Relaxed surfaces of Sc3CO2 (C2/m)

Miller indices refer to the conventional cell with roughly a = 13.9 Å, b = 3.2 Å, c = 9.6 Å, beta = 103.3°. A slab's termination, or an adsorbate's site, needn't be the most stable one. Unless it was free, the lattice is the bulk crystal's, which may come from another functional.

A (001) slab (6 C, 12 O and 18 Sc atoms), relaxed in r2SCAN with the first 18 atoms held:
36
Lattice="3.2053 0 0 -1.6027 6.9685 0 0 0 32.9423" pbc="T T F"
Sc 1.603 4.024 12.114
O 1.603 6.22 12.568
Sc 0 1.474 13.146
C 0 3.699 13.592
Sc 0 5.864 14.133
C 1.603 1.06 14.675
Sc 1.603 3.286 15.121
O 1.603 5.508 15.699
Sc 0 0.735 16.153
O 0 2.902 16.79
Sc 0 5.111 17.293
O 1.603 0.384 17.817
Sc 1.603 2.621 18.298
C 1.603 4.76 18.803
Sc 1.603 6.899 19.308
O 0 2.167 19.789
Sc 0 4.408 20.313
O 0 6.617 20.817
O 0 5.36 7.633
Sc 1.603 0.398 8.068
O 1.603 2.573 8.682
Sc 1.603 4.772 8.709
C 0 0.034 9.466
Sc 0 2.208 9.98
O 0 4.397 10.451
Sc 0 6.582 11.002
O 1.603 1.842 11.506
Sc 1.603 1.803 21.427
O 1.603 4.012 21.868
Sc 1.603 6.253 22.488
C 0 1.474 22.945
Sc 0 3.649 23.432
C 0 5.822 24.085
Sc 1.603 1.191 24.465
O 1.603 3.33 24.812
Sc 1.603 5.287 25.425

A (11-3) slab (15 C, 30 O and 45 Sc atoms), relaxed in r2SCAN:
90
Lattice="7.1504 0 0 2.8424 12.8847 0 0 0 24.0506" pbc="T T F"
O 5.687 4.264 7.539
C 2.88 5.665 7.495
Sc 5.004 6.432 7.544
C 7.109 7.138 7.457
Sc 2.128 7.845 7.549
O 4.278 8.647 7.529
O 8.583 10.108 7.518
O 5.688 11.513 7.528
C 2.848 12.872 7.471
Sc 2.087 0.694 7.608
O 4.252 1.407 7.565
Sc 6.436 2.122 7.609
O 1.484 2.831 7.592
Sc 3.556 3.633 7.614
Sc 7.873 5.07 7.553
Sc 6.423 9.266 7.576
Sc 3.532 10.798 7.604
Sc 7.907 12.191 7.598
O 2.162 0.753 9.727
Sc 2.849 5.78 9.739
O 4.982 6.437 9.725
Sc 7.152 7.201 9.736
C 6.39 9.315 9.715
O 3.566 10.764 9.719
O 7.827 12.21 9.714
Sc 7.127 0.045 9.776
Sc 4.346 1.46 9.797
C 6.433 2.147 9.76
Sc 1.357 2.85 9.8
O 3.54 3.557 9.755
Sc 5.735 4.266 9.815
O 7.885 4.988 9.756
C 2.169 7.864 9.751
Sc 4.279 8.599 9.772
Sc 8.551 9.987 9.806
Sc 5.722 11.422 9.815
O 0.01 0.027 12.03
O 4.256 1.474 12.017
Sc 6.41 2.188 11.999
O 1.458 2.908 12.029
Sc 3.633 3.61 12.024
C 5.714 4.304 12.025
Sc 7.794 4.998 12.026
O 2.819 5.7 12.021
O 7.171 7.134 12.033
Sc 2.128 7.917 11.983
O 4.267 8.581 12.02
Sc 6.432 9.348 11.997
C 8.602 10.02 12.041
Sc 3.56 10.746 12.025
C 5.668 11.473 12.009
Sc 2.149 0.691 12.068
Sc 5.017 6.42 12.052
Sc 7.838 12.145 12.053
Sc 5.692 4.342 14.236
Sc 8.548 10.071 14.235
Sc 5.718 11.506 14.245
Sc 7.148 0.009 14.278
C 2.107 0.744 14.299
Sc 4.275 1.407 14.315
O 6.445 2.171 14.326
Sc 1.428 2.828 14.312
O 3.542 3.62 14.295
O 7.888 5.051 14.296
Sc 2.92 5.758 14.251
C 4.994 6.461 14.291
Sc 7.081 7.148 14.253
O 2.115 7.855 14.323
Sc 4.3 8.563 14.275
O 6.443 9.282 14.337
O 3.553 10.729 14.332
C 7.879 12.178 14.335
Sc 7.872 4.975 16.436
Sc 4.991 6.486 16.442
Sc 2.19 7.914 16.443
Sc 3.587 10.695 16.447
Sc 2.149 0.763 16.501
Sc 6.423 2.175 16.507
Sc 3.554 3.538 16.498
O 5.74 4.344 16.511
O 2.793 5.777 16.458
O 7.175 7.201 16.485
Sc 6.363 9.301 16.453
O 8.582 9.98 16.523
O 5.687 11.384 16.533
Sc 7.846 12.226 16.475
O 2.842 12.845 16.522
C 4.318 1.469 16.593
C 1.397 2.943 16.555
C 4.271 8.621 16.58

A (401) slab (12 C, 24 O and 36 Sc atoms), relaxed in r2SCAN with the first 35 atoms held:
72
Lattice="3.2053 0 0 -1.6027 21.876 0 0 0 29.0935" pbc="T T F"
O 1.603 20.44 11.785
Sc 0 5.329 11.925
O 0 12.165 12.083
Sc 0 18.931 12.173
C 1.603 3.898 12.416
Sc 1.603 10.597 12.574
O 1.603 17.496 12.718
Sc 0 2.378 12.859
C 0 9.124 13.059
Sc 0 15.871 13.259
O 1.603 0.753 13.4
Sc 1.603 7.652 13.545
C 1.603 14.351 13.702
Sc 1.603 21.194 13.945
O 0 6.084 14.036
Sc 0 12.92 14.194
O 0 19.685 14.334
Sc 1.603 4.562 14.547
O 1.603 11.316 14.76
Sc 1.603 18.08 14.9
O 0 3.04 15.058
Sc 0 9.807 15.148
C 0 16.65 15.391
Sc 1.603 1.473 15.549
O 1.603 8.372 15.693
Sc 1.603 15.129 15.834
C 0 0 16.034
Sc 0 6.747 16.234
O 0 13.504 16.375
Sc 0 20.403 16.52
C 1.603 5.226 16.677
Sc 1.603 12.069 16.92
O 1.603 18.836 17.011
Sc 0 3.796 17.169
O 0 10.56 17.309
O 1.603 18.658 7.655
Sc 0 17.497 8.036
O 1.603 2.059 8.322
O 1.603 15.948 8.512
Sc 0 0.914 8.661
Sc 0 14.403 9.016
O 0 21.217 9.195
Sc 1.603 19.677 9.43
C 1.603 12.929 9.466
Sc 0 11.496 9.98
C 0 18.208 10.101
Sc 1.603 3 10.174
O 1.603 9.877 10.466
Sc 1.603 16.726 10.613
C 0 1.546 10.735
Sc 0 8.439 11.034
O 0 15.167 11.044
Sc 1.603 0.104 11.257
O 1.603 7.014 11.475
Sc 1.603 13.671 11.597
Sc 0 17.334 17.495
O 1.603 2.118 17.616
Sc 1.603 8.997 17.867
O 1.603 15.853 18.047
Sc 0 0.687 18.058
C 0 7.542 18.347
Sc 0 14.275 18.478
O 0 21.125 18.631
Sc 1.603 6.157 18.815
C 1.603 12.817 18.986
Sc 1.603 19.511 19.113
Sc 0 11.35 19.627
C 0 18.075 19.626
Sc 1.603 16.601 20.079
O 0 15.061 20.583
Sc 1.603 13.497 21.056
O 0 12.331 21.416
